Relaxed surfaces of PoZnAsGa (P63mc)

Miller indices refer to the conventional cell with roughly a = 4.2 Å, c = 14.1 Å. A slab's termination, or an adsorbate's site, needn't be the most stable one. Unless it was free, the lattice is the bulk crystal's, which may come from another functional.

A (11-20) slab (10 As, 10 Ga, 10 Po and 10 Zn atoms), relaxed in r2SCAN:
40
Lattice="7.2712 0 0 0 14.1222 0 0 0 22.696" pbc="T T F"
Po 3.782 7.026 6.702
Po 3.49 14.087 6.702
As 6.075 3.623 7.164
As 1.196 10.684 7.164
Zn 5.583 1.331 7.609
Zn 1.688 8.392 7.609
Ga 3.959 4.558 7.806
Ga 3.313 11.619 7.806
Zn 2.504 1.031 9.051
Zn 4.767 8.093 9.051
Po 7.268 7.01 9.161
Po 0.003 14.071 9.161
As 2.356 3.492 9.305
Ga 7.188 4.214 9.27
As 4.915 10.553 9.305
Ga 0.083 11.275 9.27
Zn 6.114 1.048 11.348
As 6.039 3.504 11.348
Ga 3.62 4.207 11.348
Po 3.658 7.008 11.348
Zn 1.157 8.109 11.348
As 1.232 10.565 11.348
Ga 3.651 11.268 11.348
Po 3.613 14.07 11.348
As 2.356 3.492 13.391
Ga 7.188 4.214 13.426
As 4.915 10.553 13.391
Ga 0.083 11.275 13.426
Po 7.268 7.01 13.535
Po 0.003 14.071 13.535
Zn 2.504 1.031 13.645
Zn 4.767 8.093 13.645
Ga 3.959 4.558 14.89
Ga 3.313 11.619 14.89
Zn 5.583 1.331 15.087
Zn 1.688 8.392 15.087
As 6.075 3.623 15.532
As 1.196 10.684 15.532
Po 3.782 7.026 15.994
Po 3.49 14.087 15.994

A (21-30) slab (16 As, 16 Ga, 16 Po and 16 Zn atoms), relaxed in r2SCAN:
64
Lattice="11.1069 0 0 0 14.1222 0 0 0 24.8349" pbc="T T F"
Po 3.111 14.101 7.146
Po 3.435 7.021 7.195
As 0.729 10.702 7.252
Zn 1.289 8.468 7.777
As 5.554 3.614 8.127
Ga 2.708 11.641 8.202
Ga 3.382 4.595 8.372
As 7.948 10.746 8.416
Po 10.161 0.046 8.546
Zn 4.987 1.315 8.454
Po 10.277 6.945 8.623
Ga 10.255 11.419 9.045
Zn 8.089 8.5 9.05
Zn 1.488 0.912 9.198
As 1.592 3.435 9.568
Ga 10.493 4.477 9.681
Zn 3.941 8.126 9.689
As 4.043 10.58 9.949
Po 6.335 6.999 10.349
Ga 6.479 11.293 10.295
Po 6.414 14.083 10.265
Ga 6.267 4.196 10.395
Zn 8.921 1.006 10.689
As 8.667 3.463 10.906
Zn 11.054 8.092 11.157
As 0 10.563 11.239
Po 2.383 6.998 11.676
Ga 2.378 11.274 11.703
Po 2.348 14.068 11.659
Ga 2.401 4.194 11.842
Zn 4.804 1.051 12.131
As 4.768 3.504 12.25
As 7.133 10.565 12.585
Zn 7.096 8.112 12.704
Ga 9.5 11.255 12.993
Ga 9.522 4.212 13.132
Po 9.552 7.007 13.175
Po 9.518 14.059 13.159
As 0.793 3.502 13.596
Zn 0.846 1.031 13.678
As 3.233 10.524 13.929
Zn 2.98 8.067 14.146
Ga 5.633 11.257 14.44
Ga 5.421 4.231 14.54
Po 5.566 14.06 14.486
Po 5.487 7.022 14.57
As 7.858 3.519 14.886
Zn 7.959 1.065 15.146
Ga 1.407 11.538 15.154
As 10.308 10.496 15.267
Zn 10.412 7.973 15.637
Zn 3.811 1.439 15.784
Ga 1.645 4.357 15.79
Po 1.623 14.006 16.212
Po 1.739 7.107 16.289
As 3.952 3.685 16.419
Zn 6.913 8.376 16.381
Ga 8.519 11.656 16.463
Ga 9.193 4.58 16.633
As 6.346 10.675 16.708
Zn 10.611 1.406 17.058
As 0.064 3.641 17.583
Po 8.465 14.082 17.64
Po 8.79 7.039 17.689

A (10-10) slab (6 As, 6 Ga, 6 Po and 6 Zn atoms), relaxed in r2SCAN:
24
Lattice="4.198 0 0 0 14.1222 0 0 0 23.9949" pbc="T T F"
As 0 10.8 7.144
Po 2.099 6.894 7.927
Zn 0 8.614 7.913
Po 2.099 0.122 7.963
Ga 2.099 11.483 8.311
Ga 2.099 4.515 9.188
Zn 0 0.846 9.424
As 0 3.392 9.767
Zn 2.099 8.096 10.633
As 2.099 10.569 10.663
Ga 0 11.224 11.829
Po 0 6.975 11.971
Po 0 14.036 12.024
Ga 0 4.163 12.166
As 2.099 3.507 13.332
Zn 2.099 1.034 13.362
As 0 10.453 14.227
Zn 0 7.907 14.571
Ga 2.099 11.577 14.807
Ga 2.099 4.422 15.684
Po 2.099 7.183 16.032
Zn 0 1.553 16.082
Po 2.099 13.955 16.068
As 0 3.739 16.851

A (11-21) slab (10 As, 10 Ga, 10 Po and 10 Zn atoms), relaxed in r2SCAN with the first 16 atoms held:
40
Lattice="7.2712 0 0 3.6356 14.2773 0 0 0 24.2745" pbc="T T F"
Po 3.636 6.67 10.264
Zn 8.483 7.803 10.433
As 8.483 10.21 10.79
Ga 3.636 10.92 10.896
Po 3.636 13.655 11.302
Zn 2.424 0.51 11.471
As 2.424 2.917 11.829
Ga 7.271 3.627 11.934
Po 7.271 6.362 12.34
Zn 4.847 7.494 12.509
As 4.847 9.901 12.867
Ga 7.271 10.611 12.972
Po 7.271 13.346 13.379
Zn 6.059 0.201 13.547
As 6.059 2.608 13.905
Ga 3.636 3.318 14.01
Po 7.032 0.151 6.635
Zn 1.736 1.442 7.617
As 2.505 3.704 7.726
Po 7.462 7.108 7.904
Ga 7.638 4.477 8.522
As 4.739 10.599 8.734
Zn 5.312 8.285 8.908
Zn 6.249 0.76 9.056
Po 7.243 14.114 9.059
Ga 6.826 11.49 9.483
As 6.043 3.155 9.837
Ga 3.618 3.873 9.878
Po 3.671 6.06 14.518
Zn 8.425 7.02 14.711
As 8.702 9.517 14.737
Ga 3.833 10.544 15.019
Zn 1.948 0.192 15.177
Ga 7.672 3.387 15.533
Po 3.401 13.105 15.833
As 2.516 2.375 15.996
Ga 6.892 9.716 16.181
Zn 5.288 7.107 16.329
Po 7.468 5.724 16.958
As 4.801 9.396 17.061
